Relaxed structures from a DFT study of Li on Al's site paired with one Al vacancy in Al3Li (Pm-3m)

They can include metastable forms and reference structures, such as a clean host or a free molecule. Learned potentials proposed many of the starting structures, and made any amorphous part.

A periodic cell (Al79Li28), relaxed in r2SCAN:
107
Lattice="12.0029 0 0 0 12.0029 0 0 0 12.0029" pbc="T T T"
Li 0.017 0.003 -0.001
Li 3.988 0.003 -0.001
Li 8.004 0.01 0.007
Li 2.003 2.002 0
Al 5.976 2.004 0.002
Al 10.031 2.004 0.002
Li 8.004 3.999 0.003
Al 5.984 5.995 0.009
Al 10.024 5.995 0.009
Li 8.004 7.988 0.003
Al 2.002 10.005 0.007
Al 5.997 10.001 0.004
Al 10.01 10.001 0.004
Al 2.002 0 2.036
Al 5.994 0.003 2.008
Al 10.014 0.003 2.008
Al 0.01 2.012 2.024
Al 3.994 2.012 2.024
Al 8.004 2.01 2.012
Al 2.002 4.005 1.993
Al 5.996 4.001 2.002
Al 10.012 4.001 2.002
Al 0.014 5.996 1.972
Al 3.99 5.996 1.972
Al 8.004 5.995 1.994
Al 2.002 7.999 1.958
Al 5.991 7.997 1.997
Al 10.016 7.997 1.997
Al 4.008 9.997 2.002
Al 8.004 9.999 2.002
Al 12 9.997 2.002
Li 0.014 0.005 4.009
Li 3.991 0.005 4.009
Li 8.004 0.009 3.998
Al 2.003 2.041 4.019
Al 5.979 2.017 3.994
Al 10.028 2.017 3.994
Li 8.004 4.01 3.998
Li 0.058 4.057 4.008
Li 3.947 4.057 4.008
Al 5.964 5.997 3.999
Al 10.043 5.998 3.998
Li 0.062 7.951 4
Li 3.943 7.951 4
Li 8.004 7.986 3.995
Al 2.002 9.981 3.994
Al 5.987 9.991 3.998
Al 10.02 9.991 3.998
Al 2.002 -0.001 5.995
Al 5.995 0.004 5.994
Al 10.013 0.004 5.994
Al 4.01 2.01 6
Al 8.004 2.011 5.994
Al 11.998 2.01 6
Al 2.003 4.015 6.03
Al 5.995 4 5.999
Al 10.012 4 5.999
Al 0.013 6.002 6.031
Al 3.991 6.002 6.032
Al 8.004 5.994 6
Al 2.003 7.991 6.032
Al 5.991 8 5.999
Al 10.017 8 5.999
Al 0.006 10.001 5.999
Al 3.999 10 5.999
Al 8.004 10.001 5.993
Li 0.011 0.001 7.988
Li 3.993 0.001 7.987
Li 8.004 0.007 7.996
Al 2.003 2.013 7.969
Al 5.99 2.004 8.001
Al 10.017 2.004 8.001
Li 0 3.999 8.002
Li 4.005 3.999 8.002
Li 8.004 4.003 8.001
Al 2.002 5.991 8.028
Al 5.986 5.997 7.995
Al 10.022 5.997 7.995
Li 0.008 8 8.014
Li 3.997 8.001 8.014
Li 8.004 7.99 8.002
Al 2.002 9.996 7.997
Al 5.995 10.001 7.999
Al 10.013 10.001 7.999
Al 2.002 0.005 9.976
Al 5.996 -0.001 9.999
Al 10.011 -0.001 9.999
Al 0.008 1.997 9.976
Al 3.998 1.997 9.976
Al 8.004 2.006 9.998
Al 2.002 3.989 9.981
Al 6 4 10.001
Al 10.007 4 10.001
Al 4.01 5.996 10
Al 8.004 5.993 10.007
Al 11.998 5.996 10.001
Al 2.002 8.001 10.003
Al 5.998 7.997 10.006
Al 10.01 7.997 10.006
Al 0.005 9.997 10
Al 4 9.998 10
Al 8.004 9.998 10.006
Li 0.014 3.988 11.995
Li 3.991 3.988 11.995
Al 2.002 5.976 11.988
Li 0.008 7.998 11.993
Li 3.996 7.997 11.994
